Relaxed structures from a DFT study of a free-standing (0001) film of 6 cation layers cut from wurtzite (P63mc) GaN; 2×2 cell, with 3 × (OH⁻ added on the positive face and H⁺ added on the negative face) per 35 Å² cell

They can include metastable forms, forms that only their symmetry keeps from distorting, and reference structures, such as a clean host or a free molecule. Many lattices were held, and may come from another functional. Learned potentials proposed many of the starting structures, and made any amorphous part.

A film (24 Ga, 6 H, 24 N and 3 O atoms), relaxed in r2SCAN+rVV10:
57
Lattice="6.3693 0 0 3.1847 5.516 0 0 0 30.9" pbc="T T F"
H 3.19 1.851 6.999
H 4.767 4.582 6.999
H 7.981 4.583 6.999
N 3.19 1.831 8.019
N 6.374 1.834 7.955
N 4.784 4.593 8.02
N 7.964 4.593 8.019
Ga 1.53 0.953 8.601
Ga 4.849 0.953 8.602
Ga 6.374 3.595 8.602
Ga 3.189 3.672 8.646
N 1.603 0.911 10.56
N 4.777 0.911 10.56
N 3.188 3.672 10.565
N 6.374 3.679 10.56
Ga 3.19 1.823 11.215
Ga 6.374 1.834 11.203
Ga 4.79 4.596 11.213
Ga 7.957 4.597 11.216
N 3.19 1.832 13.159
N 6.375 1.833 13.158
N 4.779 4.589 13.155
N 7.966 4.591 13.16
Ga 1.598 0.91 13.804
Ga 4.783 0.914 13.81
Ga 3.189 3.67 13.803
Ga 6.371 3.673 13.805
N 1.604 0.901 15.749
N 3.187 3.666 15.745
N 4.784 0.913 15.759
N 6.368 3.68 15.75
Ga 3.185 1.835 16.402
Ga 6.389 1.838 16.378
Ga 4.768 4.581 16.414
Ga 7.97 4.583 16.396
N 6.413 1.849 18.308
N 7.973 4.582 18.342
N 3.186 1.83 18.351
N 4.746 4.568 18.37
Ga 4.821 0.928 18.91
Ga 1.598 0.896 18.999
Ga 6.368 3.678 18.984
Ga 3.156 3.646 19.067
N 4.893 0.967 20.802
N 1.609 0.866 20.949
N 6.352 3.704 20.916
N 3.094 3.608 21.106
Ga 3.255 1.668 21.571
Ga 6.433 1.875 21.553
Ga 4.735 4.548 21.626
Ga 7.86 4.713 21.571
O 3.807 0.352 22.976
O 6.469 2.194 23.355
O 4.745 4.588 23.47
H 6.229 5.444 23.455
H 5.094 3.74 23.793
H 6.535 1.403 23.901

A film (24 Ga, 6 H, 24 N and 3 O atoms), relaxed in r2SCAN+rVV10:
57
Lattice="6.3693 0 0 3.1847 5.516 0 0 0 31" pbc="T T F"
H 3.184 1.854 6.993
H 4.76 4.584 6.993
H 7.974 4.586 6.992
N 6.367 1.837 7.949
N 3.183 1.834 8.013
N 4.777 4.596 8.013
N 7.957 4.596 8.012
Ga 1.524 0.956 8.594
Ga 4.842 0.955 8.595
Ga 6.368 3.598 8.595
Ga 3.182 3.676 8.64
N 1.597 0.914 10.552
N 4.77 0.913 10.554
N 3.182 3.677 10.559
N 6.369 3.682 10.554
Ga 3.184 1.827 11.207
Ga 6.368 1.836 11.193
Ga 4.785 4.6 11.206
Ga 7.951 4.6 11.214
N 6.369 1.835 13.146
N 4.777 4.595 13.149
N 3.185 1.839 13.15
N 7.961 4.593 13.16
Ga 1.593 0.917 13.794
Ga 4.777 0.921 13.802
Ga 3.19 3.675 13.8
Ga 6.364 3.671 13.8
N 1.601 0.915 15.737
N 3.196 3.677 15.745
N 6.359 3.667 15.749
N 4.774 0.921 15.75
Ga 3.176 1.843 16.409
Ga 6.384 1.821 16.391
Ga 4.776 4.607 16.411
Ga 7.962 4.586 16.362
N 6.395 1.801 18.336
N 7.953 4.573 18.293
N 3.174 1.857 18.357
N 4.781 4.62 18.375
Ga 4.774 0.895 18.907
Ga 6.366 3.645 18.902
Ga 3.177 3.71 19.007
Ga 1.613 0.929 19.12
N 4.743 0.836 20.8
O 6.401 3.562 20.786
N 3.136 3.782 20.948
N 1.653 0.976 21.124
Ga 3.356 1.965 21.504
Ga 7.874 4.609 21.56
Ga 6.221 1.692 21.715
Ga 4.75 4.562 21.981
O 4.815 2.655 22.738
O 0.114 0.058 23.053
N 6.588 4.796 23.071
H 3.604 0.105 23.635
H 6.534 4.01 23.715
H 6.407 0.127 24.008
